Relaxed crystal structures

Hf2PNS (R-3m), relaxed in r2SCAN+rVV10:
{"group": "R-3m", "cell": {"a": 3.519, "c": 48.545}, "sites": [["Hf", "3a", 0, 0, 0], ["Hf", "3b", 0, 0, 0.5], ["Hf", "6c", 0, 0, 0.0738], ["P", "6c", 0, 0, 0.3004], ["N", "6c", 0, 0, 0.4163], ["S", "6c", 0, 0, 0.1358]]}

Hf2PNS (R-3m), relaxed in r2SCAN+rVV10:
{"group": "R-3m", "cell": {"a": 3.619, "c": 46.378}, "sites": [["Hf", "6c", 0, 0, 0.6946], ["Hf", "6c", 0, 0, 0.4372], ["N", "6c", 0, 0, 0.3517], ["P", "6c", 0, 0, 0.0702], ["S", "6c", 0, 0, 0.8012]]}

Hf2PNS (P21/m), relaxed in r2SCAN+rVV10:
{"group": "P2_1/m", "cell": {"a": 6.22, "b": 3.626, "c": 15.449, "beta": 88.52}, "sites": [["Hf", "2e", 0.0767, 0.25, 0.0822], ["Hf", "2e", 0.5799, 0.75, 0.085], ["N", "2e", 0.4087, 0.25, 0.0552], ["N", "2e", 0.9199, 0.75, 0.0559], ["S", "2e", 0.7419, 0.25, 0.2003], ["S", "2e", 0.2478, 0.75, 0.2107], ["Hf", "2e", 0.4273, 0.25, 0.3012], ["P", "2e", 0.0882, 0.25, 0.4015], ["P", "2e", 0.5956, 0.75, 0.398], ["Hf", "2e", 0.7555, 0.25, 0.5004]]}

Hf3P4 (R-3m), relaxed in r2SCAN+rVV10:
{"group": "R-3m", "cell": {"a": 3.699, "c": 34.088}, "sites": [["Hf", "3a", 0, 0, 0], ["Hf", "6c", 0, 0, 0.0931], ["P", "6c", 0, 0, 0.7124], ["P", "6c", 0, 0, 0.4681]]}

Hf3P4 (C2/m), relaxed in r2SCAN+rVV10:
{"group": "C2/m", "cell": {"a": 6.492, "b": 3.724, "c": 10.602, "beta": 98.39}, "sites": [["Hf", "2a", 0, 0, 0], ["Hf", "4i", 0.0683, 0, 0.3051], ["P", "4i", 0.3667, 0, 0.1481], ["P", "4i", 0.7718, 0, 0.4367]]}

Hf2PNS (P3m1), relaxed in r2SCAN+rVV10:
{"group": "P3m1", "cell": {"a": 3.591, "c": 119.389}, "sites": [["S", "1c", "2/3", "1/3", 0], ["Hf", "1b", "1/3", "2/3", 0.0118], ["S", "1a", 0, 0, 0.0255], ["Hf", "1c", "2/3", "1/3", 0.0426], ["N", "1b", "1/3", "2/3", 0.0455], ["N", "1c", "2/3", "1/3", 0.0602], ["Hf", "1b", "1/3", "2/3", 0.0639], ["S", "1a", 0, 0, 0.0794], ["Hf", "1b", "1/3", "2/3", 0.0954], ["N", "1c", "2/3", "1/3", 0.0989], ["N", "1b", "1/3", "2/3", 0.1134], ["Hf", "1c", "2/3", "1/3", 0.1171], ["S", "1a", 0, 0, 0.1327], ["Hf", "1c", "2/3", "1/3", 0.1486], ["N", "1b", "1/3", "2/3", 0.1521], ["N", "1c", "2/3", "1/3", 0.1666], ["Hf", "1b", "1/3", "2/3", 0.1703], ["S", "1a", 0, 0, 0.1859], ["Hf", "1b", "1/3", "2/3", 0.2018], ["N", "1c", "2/3", "1/3", 0.2053], ["N", "1b", "1/3", "2/3", 0.2198], ["Hf", "1c", "2/3", "1/3", 0.2235], ["S", "1a", 0, 0, 0.2391], ["Hf", "1c", "2/3", "1/3", 0.255], ["N", "1b", "1/3", "2/3", 0.2585], ["N", "1c", "2/3", "1/3", 0.273], ["Hf", "1b", "1/3", "2/3", 0.2767], ["S", "1a", 0, 0, 0.2923], ["Hf", "1b", "1/3", "2/3", 0.3082], ["N", "1c", "2/3", "1/3", 0.3117], ["N", "1b", "1/3", "2/3", 0.3262], ["Hf", "1c", "2/3", "1/3", 0.3299], ["S", "1a", 0, 0, 0.3455], ["Hf", "1c", "2/3", "1/3", 0.3614], ["N", "1b", "1/3", "2/3", 0.3649], ["N", "1c", "2/3", "1/3", 0.3794], ["Hf", "1b", "1/3", "2/3", 0.3831], ["S", "1a", 0, 0, 0.3987], ["Hf", "1b", "1/3", "2/3", 0.4146], ["N", "1c", "2/3", "1/3", 0.4182], ["N", "1b", "1/3", "2/3", 0.4326], ["Hf", "1c", "2/3", "1/3", 0.4364], ["P", "1a", 0, 0, 0.4528], ["Hf", "1b", "1/3", "2/3", 0.4655], ["P", "1c", "2/3", "1/3", 0.4793], ["Hf", "1b", "1/3", "2/3", 0.4932], ["P", "1a", 0, 0, 0.5055], ["Hf", "1c", "2/3", "1/3", 0.5178], ["P", "1b", "1/3", "2/3", 0.5318], ["Hf", "1c", "2/3", "1/3", 0.5457], ["P", "1a", 0, 0, 0.558], ["Hf", "1b", "1/3", "2/3", 0.5702], ["P", "1c", "2/3", "1/3", 0.5842], ["Hf", "1b", "1/3", "2/3", 0.5981], ["P", "1a", 0, 0, 0.6104], ["Hf", "1c", "2/3", "1/3", 0.6226], ["P", "1b", "1/3", "2/3", 0.6365], ["Hf", "1c", "2/3", "1/3", 0.6505], ["P", "1a", 0, 0, 0.6627], ["Hf", "1b", "1/3", "2/3", 0.675], ["P", "1c", "2/3", "1/3", 0.6889], ["Hf", "1b", "1/3", "2/3", 0.7029], ["P", "1a", 0, 0, 0.7152], ["Hf", "1c", "2/3", "1/3", 0.7275], ["P", "1b", "1/3", "2/3", 0.7413], ["Hf", "1c", "2/3", "1/3", 0.7552], ["S", "1a", 0, 0, 0.7671], ["S", "1b", "1/3", "2/3", 0.7919], ["Hf", "1c", "2/3", "1/3", 0.8041], ["S", "1a", 0, 0, 0.8163], ["S", "1b", "1/3", "2/3", 0.8414], ["Hf", "1c", "2/3", "1/3", 0.8535], ["S", "1a", 0, 0, 0.8658], ["P", "1b", "1/3", "2/3", 0.8902], ["P", "1c", "2/3", "1/3", 0.8996], ["P", "1a", 0, 0, 0.9155], ["P", "1b", "1/3", "2/3", 0.9249], ["S", "1c", "2/3", "1/3", 0.9508], ["Hf", "1b", "1/3", "2/3", 0.963], ["S", "1a", 0, 0, 0.9752]]}

Hf2PNS (R-3m), relaxed in r2SCAN+rVV10:
{"group": "R-3m", "cell": {"a": 3.609, "c": 93.075}, "sites": [["Hf", "3a", 0, 0, 0], ["Hf", "3b", 0, 0, 0.5], ["Hf", "6c", 0, 0, 0.0379], ["Hf", "6c", 0, 0, 0.3991], ["Hf", "6c", 0, 0, 0.4372], ["P", "6c", 0, 0, 0.6835], ["P", "6c", 0, 0, 0.7535], ["N", "6c", 0, 0, 0.3757], ["N", "6c", 0, 0, 0.0613], ["S", "6c", 0, 0, 0.1191], ["S", "6c", 0, 0, 0.8178]]}

Hf2PNS (P21/m), relaxed in r2SCAN+rVV10:
{"group": "P2_1/m", "cell": {"a": 6.224, "b": 3.604, "c": 15.871, "beta": 98.23}, "sites": [["Hf", "2e", 0.11, 0.25, 0.081], ["Hf", "2e", 0.6186, 0.75, 0.0839], ["N", "2e", 0.4358, 0.25, 0.0564], ["N", "2e", 0.9386, 0.75, 0.0543], ["S", "2e", 0.8231, 0.25, 0.199], ["S", "2e", 0.3246, 0.75, 0.2084], ["Hf", "2e", 0.1699, 0.25, 0.297], ["P", "2e", 0.542, 0.25, 0.3989], ["P", "2e", 0.0516, 0.75, 0.401], ["Hf", "2e", 0.2621, 0.25, 0.5062]]}

Hf2PNS (P-3m1), relaxed in r2SCAN+rVV10:
{"group": "P-3m1", "cell": {"a": 3.614, "c": 15.606}, "sites": [["Hf", "2d", "1/3", "2/3", 0.0828], ["Hf", "2d", "1/3", "2/3", 0.3102], ["N", "2d", "2/3", "1/3", 0.0565], ["P", "2c", 0, 0, 0.2086], ["S", "2d", "2/3", "1/3", 0.4008]]}
